Relaxed structures: P-3m1 CaCd2As2(0001) on P63/mmc MoS2(0001)

4 cells of CaCd2As2(0001) on 7 of MoS2(0001), with [2-1-10] along [5-4-10]; the film is strained by −4.5% and −4.5% in the plane and +3.3% along its normal. The learned potential PET-MAD placed the film on the substrate, for up to three pairs of terminations. DFT then relaxed up to 6 Å on each side of the interface, with the rest of the substrate held and the rest of the film rigid, and the same atoms of each slab alone.

The strained slab of P-3m1 CaCd2As2(0001) alone (32 As, 16 Ca and 32 Cd atoms), relaxed in r2SCAN+rVV10:
80
Lattice="-1.5874 8.2483 0 -6.3495 -5.4989 0 0 0 40.32" pbc="T T F"
Cd -5.592 -4.584 6.506
Cd -2.416 -1.835 6.507
Cd -6.385 -0.459 6.507
Cd -3.209 2.29 6.507
As -4.799 -2.296 7.268
As -1.624 0.453 7.269
As -5.592 1.829 7.268
As -2.417 4.577 7.27
Ca -4.003 0.001 9.087
Ca -0.828 2.75 9.088
Ca -4.796 4.125 9.088
Ca -1.621 6.875 9.088
As -5.587 -4.576 10.822
As -2.412 -1.826 10.822
As -6.381 -0.452 10.822
As -3.206 2.298 10.822
Cd -4.795 -2.288 11.825
Cd -1.62 0.461 11.825
Cd -5.588 1.836 11.825
Cd -2.413 4.585 11.825
Cd -5.587 -4.577 13.718
Cd -2.412 -1.828 13.718
Cd -6.381 -0.453 13.718
Cd -3.206 2.296 13.718
As -4.793 -2.287 14.735
As -1.618 0.463 14.735
As -5.587 1.838 14.735
As -2.412 4.587 14.735
Ca -4 0.004 16.466
Ca -0.825 2.753 16.466
Ca -4.794 4.128 16.466
Ca -1.619 6.877 16.466
As -5.587 -4.579 18.199
As -2.413 -1.829 18.199
As -6.381 -0.455 18.199
As -3.206 2.295 18.199
Cd -4.795 -2.288 19.215
Cd -1.62 0.461 19.215
Cd -5.588 1.836 19.215
Cd -2.413 4.585 19.215
Cd -5.587 -4.577 21.108
Cd -2.412 -1.828 21.108
Cd -6.381 -0.453 21.108
Cd -3.206 2.296 21.108
As -4.793 -2.287 22.125
As -1.618 0.463 22.125
As -5.587 1.838 22.125
As -2.412 4.587 22.125
Ca -4 0.004 23.856
Ca -0.825 2.753 23.856
Ca -4.794 4.128 23.856
Ca -1.619 6.877 23.856
As -5.587 -4.579 25.589
As -2.413 -1.829 25.589
As -6.381 -0.455 25.589
As -3.206 2.295 25.589
Cd -4.795 -2.288 26.605
Cd -1.62 0.461 26.605
Cd -5.588 1.836 26.605
Cd -2.413 4.585 26.605
Cd -5.587 -4.577 28.498
Cd -2.412 -1.828 28.498
Cd -6.381 -0.453 28.498
Cd -3.206 2.296 28.498
As -4.794 -2.287 29.489
As -1.619 0.463 29.489
As -5.587 1.838 29.489
As -2.413 4.587 29.489
Ca -3.999 0.006 31.221
Ca -0.824 2.755 31.221
Ca -4.792 4.13 31.221
Ca -1.618 6.88 31.221
As -5.588 -4.578 33.054
As -2.414 -1.829 33.054
As -6.382 -0.454 33.054
As -3.207 2.295 33.054
Cd -4.794 -2.287 33.796
Cd -1.619 0.463 33.796
Cd -5.587 1.837 33.796
Cd -2.413 4.587 33.796
